Relaxed crystal structures

Zn3InAlO6 (R3m), relaxed in HSE06:
{"group": "R3m", "cell": {"a": 3.255, "c": 41.271}, "sites": [["Zn", "3a", 0, 0, 0], ["Zn", "3a", 0, 0, 0.1219], ["Zn", "3a", 0, 0, 0.5184], ["In", "3a", 0, 0, 0.2592], ["Al", "3a", 0, 0, 0.3943], ["O", "3a", 0, 0, 0.061], ["O", "3a", 0, 0, 0.1697], ["O", "3a", 0, 0, 0.3489], ["O", "3a", 0, 0, 0.4398], ["O", "3a", 0, 0, 0.5662], ["O", "3a", 0, 0, 0.9524]]}
